Tetragonal Cs4OCl2 from first principles

This crystal was derived from Na4OCl2 (I4/mmm; itself a constructed crystal) by replacing Na by Cs.

VASP relaxed the cell in PBEsol, with PBE PAW potentials (O, Cl, Cs_sv), a 520 eV cutoff, Gaussian smearing of 0.02 eV. That geometry also served for the hybrid HSE06 (Quantum ESPRESSO). A copy was also relaxed with the machine-learned potential SevenNet-l3i5.

Computing times, on virtual CPUs of a shared AMD EPYC server
Method | k-points | One run
PBEsol (VASP) | 5×5×5 | not given
r2SCAN (Quantum ESPRESSO) | 5×5×5 | 8.6 min on 8 CPUs
HSE06 (Quantum ESPRESSO) | 3×3×3 | 9.1 min on 16 CPUs
DD-RSH-CAM (VASP) | 3×3×3 | not given
SevenNet-l3i5 | n/a | under 1 s on 1 CPU
One run is the wall time to compute the 7-atom cell from scratch, at fixed geometry with those k-points, plus any analysis of its bands, orbitals and charges, which differs between methods. One run of DD-RSH-CAM (VASP) leaves out the run for its permittivity.

A machine-learned potential finds that this structure, once disturbed, distorts and gains at least 23 meV per atom.

Property | PBEsol | HSE06 | SevenNet-l3i5
Band gap (eV) | 0.62 | 1.67 | n/a
Formation energy (eV/atom) | −1.560 | n/a | −1.528
Volume per atom (Å³) | 39.62 | n/a | 41.47
Harmonic-mean electron mass (m_e) | 0.437 | n/a | n/a
Highest TO phonon at Γ (cm⁻¹) | 205 | n/a | 139

In PBEsol the gap is direct; the valence edge is mainly O p. In Quantum ESPRESSO, PBEsol gives a band gap of 0.73 eV. The hybrid DD-RSH-CAM in the program VASP disagrees on the band gap, giving 3.61 eV. Local-orbital LDA in the program SIESTA disagrees on the volume per atom, giving 35.82 Å³.

At 0 K, PBEsol finds it unstable, with imaginary vibration at the zone centre (down to 30i cm⁻¹).

The crystal is tetragonal (I4/mmm). Its primitive cell in POSCAR format:
Cs4OCl2
1.0
-5.685 0 0
0 5.685 0
2.8425 -2.8425 -8.5804
O Cs Cl
1 4 2
Direct
0 0 0
0 0.5 0
0.5 0 0
0.8408 0.8408 0.6816
0.1592 0.1592 0.3184
0.6349 0.6349 0.2697
0.3651 0.3651 0.7303